Relaxed structures from a DFT study of Cl2 adsorbed on bare θ-TaN(0001), ending in Ta

They can include metastable forms and reference structures, such as a clean host or a free molecule. Learned potentials proposed many of the starting structures, and made any amorphous part.

A slab (Cl2N36Ta48), relaxed in r2SCAN+rVV10 with the first 36 atoms held:
86
Lattice="10.1499 0 0 -5.0749 8.79 0 0 0 26" pbc="T T F"
Ta 0 0 5
Ta 5.075 0 5
Ta 2.537 1.465 5
Ta 7.612 1.465 5
Ta 0 2.93 5
Ta 5.075 2.93 5
Ta -2.537 4.395 5
Ta 2.537 4.395 5
Ta 0 5.86 5
Ta 5.075 5.86 5
Ta -2.537 7.325 5
Ta 2.537 7.325 5
N 3.383 0 6.44
N 8.458 0 6.44
N 0.846 1.465 6.44
N 5.921 1.465 6.44
N -1.692 2.93 6.44
N 3.383 2.93 6.44
N 0.846 4.395 6.44
N 5.921 4.395 6.44
N -1.692 5.86 6.44
N 3.383 5.86 6.44
N -4.229 7.325 6.44
N 0.846 7.325 6.44
Ta 0 0 7.88
Ta 5.075 0 7.88
Ta 2.537 1.465 7.88
Ta 7.612 1.465 7.88
Ta 0 2.93 7.88
Ta 5.075 2.93 7.88
Ta -2.537 4.395 7.88
Ta 2.537 4.395 7.88
Ta 0 5.86 7.88
Ta 5.075 5.86 7.88
Ta -2.537 7.325 7.88
Ta 2.537 7.325 7.88
N 3.382 -0.001 9.326
N 8.46 0 9.321
N 0.845 1.465 9.327
N 5.92 1.461 9.322
N -1.69 2.928 9.321
N 3.381 2.928 9.321
N 0.843 4.395 9.323
N 5.92 4.394 9.32
N -1.692 5.862 9.324
N 3.383 5.858 9.32
N -4.227 7.326 9.323
N 0.844 7.324 9.326
Ta 0.002 0.002 10.775
Ta 5.076 0 10.774
Ta 2.536 1.464 10.773
Ta 7.616 1.463 10.766
Ta -0.001 2.929 10.774
Ta 5.075 2.928 10.762
Ta -2.537 4.397 10.763
Ta 2.536 4.393 10.766
Ta -0.002 5.861 10.774
Ta 5.074 5.857 10.762
Ta -2.54 7.327 10.776
Ta 2.537 7.323 10.765
N 3.387 0.001 12.187
N 0.842 1.468 12.218
N 5.923 1.459 12.182
N 3.386 2.934 12.174
N 8.451 2.929 12.175
N 0.842 4.404 12.184
N 5.918 4.388 12.171
N -1.698 5.86 12.183
N 3.385 5.855 12.172
N 0.847 7.324 12.188
N 5.922 7.316 12.186
N 3.383 8.785 12.177
Ta 7.578 1.449 13.633
Ta 2.588 1.495 13.64
Ta 5.063 2.919 13.634
Ta -0.04 2.998 13.646
Ta 2.547 4.434 13.636
Ta 7.589 4.355 13.631
Ta 5.092 5.854 13.636
Ta 2.578 7.329 13.634
Ta 5.061 8.74 13.649
Ta -0.006 5.86 13.666
Ta -2.518 7.289 13.667
Ta -0.017 8.783 13.674
Cl 0.852 1.485 15.458
Cl -0.832 7.329 15.598

A slab (Cl2N36Ta48), relaxed in rev-vdW-DF2 with the first 36 atoms held:
86
Lattice="10.1844 0 0 -5.0922 8.8199 0 0 0 26.0884" pbc="T T F"
Ta 0 0 5.017
Ta 5.092 0 5.017
Ta 2.546 1.47 5.017
Ta 7.638 1.47 5.017
Ta 0 2.94 5.017
Ta 5.092 2.94 5.017
Ta -2.546 4.41 5.017
Ta 2.546 4.41 5.017
Ta 0 5.88 5.017
Ta 5.092 5.88 5.017
Ta -2.546 7.35 5.017
Ta 2.546 7.35 5.017
N 3.394 0 6.462
N 8.487 0 6.462
N 0.849 1.47 6.462
N 5.941 1.47 6.462
N -1.698 2.94 6.462
N 3.395 2.94 6.462
N 0.849 4.41 6.462
N 5.941 4.41 6.462
N -1.698 5.88 6.462
N 3.394 5.88 6.462
N -4.243 7.35 6.462
N 0.849 7.35 6.462
Ta 0 0 7.907
Ta 5.092 0 7.907
Ta 2.546 1.47 7.907
Ta 7.638 1.47 7.907
Ta 0 2.94 7.907
Ta 5.092 2.94 7.907
Ta -2.546 4.41 7.907
Ta 2.546 4.41 7.907
Ta 0 5.88 7.907
Ta 5.092 5.88 7.907
Ta -2.546 7.35 7.907
Ta 2.546 7.35 7.907
N 8.484 0.003 9.355
N 0.85 1.47 9.355
N 5.94 1.473 9.362
N 3.399 2.94 9.357
N 8.484 2.94 9.356
N 0.85 4.409 9.355
N 5.94 4.407 9.362
N -1.7 5.876 9.355
N 3.396 5.881 9.354
N 5.94 7.348 9.354
N 0.848 7.351 9.354
N -1.696 8.819 9.355
Ta 0 0.002 10.798
Ta 5.091 0.001 10.806
Ta 2.551 1.468 10.801
Ta 7.635 1.473 10.812
Ta 0.002 2.939 10.8
Ta 5.094 2.94 10.822
Ta 2.551 4.411 10.801
Ta 7.635 4.406 10.812
Ta 0 5.877 10.798
Ta 5.091 5.878 10.805
Ta -2.548 7.344 10.801
Ta 2.544 7.356 10.8
N 0.853 1.472 12.218
N -1.69 2.939 12.229
N 3.387 2.94 12.234
N 0.854 4.405 12.218
N -1.693 5.879 12.219
N 3.389 5.886 12.217
N 0.847 7.34 12.218
N -4.247 7.357 12.217
N -1.703 8.812 12.218
N 3.399 8.819 12.219
N 5.939 1.465 12.264
N 5.939 4.413 12.264
Ta 7.705 1.448 13.693
Ta 2.521 1.478 13.678
Ta -0.017 2.937 13.684
Ta 5.051 2.94 13.725
Ta -2.479 4.429 13.694
Ta 2.519 4.403 13.678
Ta -0.007 5.874 13.681
Ta 5.063 5.945 13.683
Ta 2.558 7.313 13.677
Ta -2.533 7.384 13.678
Ta -0.028 8.752 13.685
Ta 5.085 8.819 13.681
Cl 5.954 1.333 15.523
Cl 5.949 4.532 15.523

A slab (Cl2N36Ta48), relaxed in vdW-DF2 with the first 36 atoms held:
86
Lattice="10.427 0 0 -5.2135 9.03 0 0 0 26.7098" pbc="T T F"
Ta 0 0 5.136
Ta 5.214 0 5.136
Ta 2.606 1.505 5.136
Ta 7.82 1.505 5.136
Ta 0 3.01 5.136
Ta 5.214 3.01 5.136
Ta -2.606 4.515 5.136
Ta 2.606 4.515 5.136
Ta 0 6.02 5.136
Ta 5.213 6.02 5.136
Ta -2.606 7.525 5.136
Ta 2.606 7.525 5.136
N 3.475 0 6.616
N 8.689 0 6.616
N 0.869 1.505 6.616
N 6.083 1.505 6.616
N -1.738 3.01 6.616
N 3.475 3.01 6.616
N 0.869 4.515 6.616
N 6.083 4.515 6.616
N -1.738 6.02 6.616
N 3.475 6.02 6.616
N -4.345 7.525 6.616
N 0.869 7.525 6.616
Ta 0 0 8.095
Ta 5.214 0 8.095
Ta 2.606 1.505 8.095
Ta 7.82 1.505 8.095
Ta 0 3.01 8.095
Ta 5.214 3.01 8.095
Ta -2.606 4.515 8.095
Ta 2.606 4.515 8.095
Ta 0 6.02 8.095
Ta 5.213 6.02 8.095
Ta -2.606 7.525 8.095
Ta 2.606 7.525 8.095
N 8.686 0.003 9.577
N 0.87 1.505 9.576
N 6.081 1.508 9.586
N 3.48 3.009 9.579
N 8.685 3.009 9.579
N 0.871 4.514 9.577
N 6.081 4.511 9.585
N -1.741 6.016 9.577
N 3.477 6.021 9.577
N 0.868 7.527 9.576
N 6.082 7.522 9.576
N -1.737 9.028 9.577
Ta 0 0.003 11.055
Ta 5.212 0.001 11.066
Ta 2.613 1.502 11.059
Ta 7.815 1.51 11.072
Ta 0.004 3.009 11.057
Ta 5.215 3.01 11.084
Ta 2.612 4.517 11.059
Ta 7.815 4.51 11.072
Ta 0 6.016 11.055
Ta 5.212 6.018 11.065
Ta -2.61 7.516 11.058
Ta 2.603 7.533 11.058
N 8.694 0.006 12.501
N 0.877 1.506 12.499
N -1.727 3.009 12.515
N 3.472 3.009 12.519
N 0.877 4.51 12.499
N -1.733 6.011 12.502
N 3.471 6.033 12.5
N 0.862 7.517 12.502
N 6.074 7.53 12.501
N -1.741 9.015 12.501
N 6.077 1.501 12.555
N 6.076 4.517 12.555
Ta 2.575 1.514 14.007
Ta 7.903 1.478 14.033
Ta -0.02 3.006 14.013
Ta -2.522 4.537 14.033
Ta 2.573 4.505 14.008
Ta -0.009 6.013 14.01
Ta 5.178 6.099 14.021
Ta 2.623 7.478 14.006
Ta -2.59 7.569 14.008
Ta -0.033 8.949 14.023
Ta 5.205 9.029 14.011
Ta 5.159 3.01 14.064
Cl 6.104 1.349 15.928
Cl 6.099 4.656 15.927

A slab (Cl2N36Ta48), relaxed in RPBE with the first 36 atoms held:
86
Lattice="10.2676 0 0 -5.1338 8.892 0 0 0 26.3016" pbc="T T F"
Ta 0 0 5.058
Ta 5.134 0 5.058
Ta 2.566 1.482 5.058
Ta 7.7 1.482 5.058
Ta 0 2.964 5.058
Ta 5.134 2.964 5.058
Ta -2.566 4.446 5.058
Ta 2.566 4.446 5.058
Ta 0 5.928 5.058
Ta 5.134 5.928 5.058
Ta -2.566 7.41 5.058
Ta 2.566 7.41 5.058
N 3.422 0 6.515
N 8.556 0 6.515
N 0.856 1.482 6.515
N 5.99 1.482 6.515
N -1.712 2.964 6.515
N 3.422 2.964 6.515
N 0.856 4.446 6.515
N 5.99 4.446 6.515
N -1.712 5.928 6.515
N 3.422 5.928 6.515
N -4.278 7.41 6.515
N 0.856 7.41 6.515
Ta 0 0 7.971
Ta 5.134 0 7.971
Ta 2.566 1.482 7.971
Ta 7.7 1.482 7.971
Ta 0 2.964 7.971
Ta 5.134 2.964 7.971
Ta -2.566 4.446 7.971
Ta 2.566 4.446 7.971
Ta 0 5.928 7.971
Ta 5.134 5.928 7.971
Ta -2.566 7.41 7.971
Ta 2.566 7.41 7.971
N 8.553 0.003 9.431
N 0.857 1.482 9.43
N 5.988 1.484 9.439
N 3.427 2.963 9.433
N 8.553 2.963 9.432
N 0.857 4.444 9.43
N 5.988 4.442 9.439
N -1.714 5.924 9.431
N 3.423 5.928 9.43
N 0.854 7.411 9.43
N 5.989 7.407 9.43
N -1.71 8.89 9.431
Ta 0 0.002 10.886
Ta 5.133 0.001 10.895
Ta 2.572 1.48 10.889
Ta 7.697 1.485 10.901
Ta 0.003 2.963 10.887
Ta 5.135 2.964 10.913
Ta 2.572 4.447 10.889
Ta 7.697 4.442 10.901
Ta 0 5.925 10.886
Ta 5.133 5.926 10.894
Ta -2.569 7.403 10.888
Ta 2.564 7.416 10.888
N 8.56 0.001 12.316
N 0.861 1.484 12.315
N -1.703 2.963 12.327
N 3.415 2.963 12.333
N 0.862 4.441 12.314
N -1.707 5.925 12.317
N 3.416 5.936 12.314
N -4.282 7.417 12.315
N 0.852 7.4 12.316
N -1.717 8.881 12.316
N 5.987 1.477 12.364
N 5.987 4.449 12.364
Ta 10.259 -0.001 13.79
Ta 2.541 1.49 13.787
Ta 7.769 1.459 13.807
Ta -0.017 2.961 13.792
Ta 5.093 2.964 13.842
Ta 2.538 4.439 13.787
Ta -2.497 4.465 13.807
Ta -0.009 5.922 13.789
Ta 5.104 5.995 13.796
Ta -2.553 7.446 13.786
Ta 2.581 7.371 13.786
Ta -0.029 8.823 13.798
Cl 6.006 1.332 15.668
Cl 6.001 4.582 15.668
